Relaxed crystal structures

Fe2S (Pnma), relaxed in r2SCAN+rVV10:
{"group": "Pnma", "cell": {"a": 5.951, "b": 3.679, "c": 6.946}, "sites": [["Fe", "4c", 0.8715, 0.25, 0.0445], ["Fe", "4c", 0.98, 0.25, 0.6671], ["S", "4c", 0.2585, 0.25, 0.1396]]}

CoFeS2 (Pccm), relaxed in r2SCAN+rVV10:
{"group": "Pccm", "cell": {"a": 5.251, "b": 4.975, "c": 5.384}, "sites": [["Fe", "2e", 0, 0, 0.25], ["Co", "2f", 0.5, 0, 0.25], ["S", "4q", 0.2521, 0.2524, 0]]}

NiFeS2 (Pccm), relaxed in r2SCAN+rVV10:
{"group": "Pccm", "cell": {"a": 5.251, "b": 4.856, "c": 5.27}, "sites": [["Fe", "2e", 0, 0, 0.25], ["Ni", "2f", 0.5, 0, 0.25], ["S", "4q", 0.2479, 0.2517, 0]]}

KFe2S4 (I4/m), relaxed in r2SCAN+rVV10:
{"group": "I4/m", "cell": {"a": 7.707, "c": 5.308}, "sites": [["K", "2a", 0, 0, 0], ["Fe", "4d", 0, 0.5, 0.25], ["S", "8h", 0.6133, 0.1927, 0]]}

Fe2S (Cmcm), relaxed in r2SCAN+rVV10:
{"group": "Cmcm", "cell": {"a": 3.795, "b": 14.933, "c": 3.298}, "sites": [["Fe", "4c", 0, 0.0698, 0.25], ["Fe", "4c", 0, 0.4376, 0.25], ["S", "4c", 0, 0.666, 0.25]]}

NiFeS (Cmcm), relaxed in r2SCAN+rVV10:
{"group": "Cmcm", "cell": {"a": 3.459, "b": 13.949, "c": 3.733}, "sites": [["Ni", "4c", 0, 0.0592, 0.25], ["Fe", "4c", 0, 0.4317, 0.25], ["S", "4c", 0, 0.6597, 0.25]]}

NiFeS (Cmcm), relaxed in r2SCAN+rVV10:
{"group": "Cmcm", "cell": {"a": 3.803, "b": 13.618, "c": 3.49}, "sites": [["Fe", "4c", 0, 0.0664, 0.25], ["Ni", "4c", 0, 0.4397, 0.25], ["S", "4c", 0, 0.6584, 0.25]]}

NiFe4S4 (Cmcm), relaxed in r2SCAN+rVV10:
{"group": "Cmcm", "cell": {"a": 3.75, "b": 43.968, "c": 3.645}, "sites": [["Fe", "4c", 0, 0.0187, 0.25], ["Ni", "4c", 0, 0.4813, 0.25], ["S", "4c", 0, 0.5479, 0.25], ["S", "4c", 0, 0.8956, 0.25], ["Fe", "4c", 0, 0.1346, 0.25], ["Fe", "4c", 0, 0.3667, 0.25], ["S", "4c", 0, 0.6635, 0.25], ["S", "4c", 0, 0.7795, 0.25], ["Fe", "4c", 0, 0.2507, 0.25]]}

NiFe2S2 (C2), relaxed in r2SCAN+rVV10:
{"group": "C2", "cell": {"a": 5.689, "b": 5.642, "c": 4.473, "beta": 90.98}, "sites": [["Ni", "2b", 0, 0.755, 0.5], ["Fe", "4c", 0.3691, 0.8976, 0.7878], ["S", "4c", 0.2392, 0.0024, 0.2556]]}

TlFe3S3 (P-3), relaxed in r2SCAN+rVV10:
{"group": "P-3", "cell": {"a": 8.643, "c": 4.157}, "sites": [["Tl", "2d", "1/3", "2/3", 0.2347], ["Fe", "6g", 0.0278, 0.1983, 0.2246], ["S", "6g", 0.0525, 0.3426, 0.7317]]}
